Relaxed structures from a DFT study of CH2CCH2 adsorbed on Pt(111)

They can include metastable forms and reference structures, such as a clean host or a free molecule. Learned potentials proposed many of the starting structures, and made any amorphous part.

A slab (C3H4Pt76), relaxed in rev-vdW-DF2 with the first 38 atoms held:
83
Lattice="12.1874 0 0 -6.0937 10.5546 0 0 0 22.5" pbc="T T F"
Pt 0 0 6
Pt 4.811 0.555 6
Pt 9.622 1.111 6
Pt 2.245 1.667 6
Pt 7.056 2.222 6
Pt -0.321 2.777 6
Pt 4.49 3.333 6
Pt 9.301 3.889 6
Pt 1.924 4.444 6
Pt 6.735 5 6
Pt -0.641 5.555 6
Pt 4.169 6.111 6
Pt -3.207 6.666 6
Pt 1.604 7.222 6
Pt 6.414 7.777 6
Pt -0.962 8.333 6
Pt 3.849 8.888 6
Pt -3.528 9.444 6
Pt 1.283 9.999 6
Pt 3.207 0.37 8.283
Pt 8.018 0.926 8.283
Pt 0.641 1.481 8.283
Pt 5.452 2.037 8.283
Pt 10.263 2.592 8.283
Pt 2.886 3.148 8.283
Pt 7.697 3.703 8.283
Pt 0.321 4.259 8.283
Pt 5.132 4.814 8.283
Pt -2.245 5.37 8.283
Pt 2.566 5.925 8.283
Pt 7.377 6.481 8.283
Pt 0 7.036 8.283
Pt 4.811 7.592 8.283
Pt -2.566 8.147 8.283
Pt 2.245 8.703 8.283
Pt -5.132 9.258 8.283
Pt -0.321 9.814 8.283
Pt 4.49 10.369 8.283
Pt 1.611 0.188 10.53
Pt 6.424 0.733 10.534
Pt 11.222 1.3 10.527
Pt 3.854 1.858 10.529
Pt 8.658 2.402 10.531
Pt 1.287 2.972 10.535
Pt 6.096 3.521 10.533
Pt -1.286 4.081 10.534
Pt 8.338 5.193 10.531
Pt 0.964 5.749 10.536
Pt -1.621 6.859 10.538
Pt 0.641 8.517 10.538
Pt -1.934 9.624 10.534
Pt 3.54 4.658 10.56
Pt 5.774 6.313 10.574
Pt 3.223 7.415 10.595
Pt -4.213 7.964 10.61
Pt 5.456 9.066 10.574
Pt 2.908 10.151 10.588
Pt 0.035 0.074 12.783
Pt 4.817 0.567 12.826
Pt 9.617 1.173 12.829
Pt 2.258 1.689 12.829
Pt 7.059 2.227 12.835
Pt -0.322 2.815 12.828
Pt 4.495 3.312 12.823
Pt 9.307 3.913 12.83
Pt 1.905 4.447 12.833
Pt 6.764 4.987 12.799
Pt -0.647 5.574 12.828
Pt 1.569 7.235 12.827
Pt -0.964 8.354 12.838
Pt 1.262 10.025 12.845
Pt 4.133 6.029 12.912
Pt -3.187 6.679 12.852
Pt -3.496 9.477 12.852
Pt 6.488 7.82 13.007
Pt 3.808 8.979 12.963
C 5.147 7.78 14.509
C 4.636 6.469 14.894
C 4.513 8.979 14.981
H 5.125 9.874 15.133
H 5.392 5.744 15.218
H 3.747 6.477 15.542
H 3.693 8.865 15.701

A slab (C3H4Pt76), relaxed in rev-vdW-DF2 with the first 38 atoms held:
83
Lattice="12.1874 0 0 -6.0937 10.5546 0 0 0 22.5" pbc="T T F"
Pt 0 0 6
Pt 4.811 0.555 6
Pt 9.622 1.111 6
Pt 2.245 1.667 6
Pt 7.056 2.222 6
Pt -0.321 2.777 6
Pt 4.49 3.333 6
Pt 9.301 3.889 6
Pt 1.924 4.444 6
Pt 6.735 5 6
Pt -0.641 5.555 6
Pt 4.169 6.111 6
Pt -3.207 6.666 6
Pt 1.604 7.222 6
Pt 6.414 7.777 6
Pt -0.962 8.333 6
Pt 3.849 8.888 6
Pt -3.528 9.444 6
Pt 1.283 9.999 6
Pt 3.207 0.37 8.283
Pt 8.018 0.926 8.283
Pt 0.641 1.481 8.283
Pt 5.452 2.037 8.283
Pt 10.263 2.592 8.283
Pt 2.886 3.148 8.283
Pt 7.697 3.703 8.283
Pt 0.321 4.259 8.283
Pt 5.132 4.814 8.283
Pt -2.245 5.37 8.283
Pt 2.566 5.925 8.283
Pt 7.377 6.481 8.283
Pt 0 7.036 8.283
Pt 4.811 7.592 8.283
Pt -2.566 8.147 8.283
Pt 2.245 8.703 8.283
Pt -5.132 9.258 8.283
Pt -0.321 9.814 8.283
Pt 4.49 10.369 8.283
Pt 1.601 0.184 10.543
Pt 8.659 2.39 10.54
Pt 6.103 3.516 10.537
Pt -1.275 4.058 10.528
Pt 3.538 4.627 10.537
Pt 8.348 5.186 10.535
Pt 0.974 5.731 10.536
Pt 5.784 6.307 10.531
Pt -1.594 6.85 10.537
Pt 3.221 7.416 10.54
Pt 0.649 8.516 10.54
Pt 2.874 10.187 10.545
Pt 6.374 0.733 10.607
Pt 11.239 1.269 10.587
Pt 3.861 1.839 10.564
Pt 1.3 2.945 10.553
Pt -4.152 7.979 10.554
Pt 5.466 9.104 10.584
Pt -1.914 9.637 10.564
Pt 7.072 2.231 12.847
Pt -0.328 2.804 12.825
Pt 4.519 3.357 12.823
Pt 9.311 3.892 12.828
Pt 1.94 4.449 12.831
Pt 6.755 5.002 12.828
Pt -0.627 5.556 12.828
Pt 4.18 6.122 12.829
Pt -3.193 6.667 12.827
Pt 1.623 7.221 12.83
Pt 6.417 7.764 12.822
Pt -0.928 8.314 12.825
Pt 3.859 8.897 12.843
Pt 9.631 1.117 12.851
Pt 2.251 1.69 12.859
Pt -3.514 9.427 12.866
Pt 1.302 9.999 12.854
Pt 0.008 0.007 13.06
Pt 4.855 0.558 13.062
C 2.439 0.287 14.36
C 1.066 0.133 14.901
C 3.806 0.445 14.906
H 0.688 1.009 15.45
H 3.979 1.385 15.451
H -5.203 9.751 15.451
H -1.91 10.127 15.458
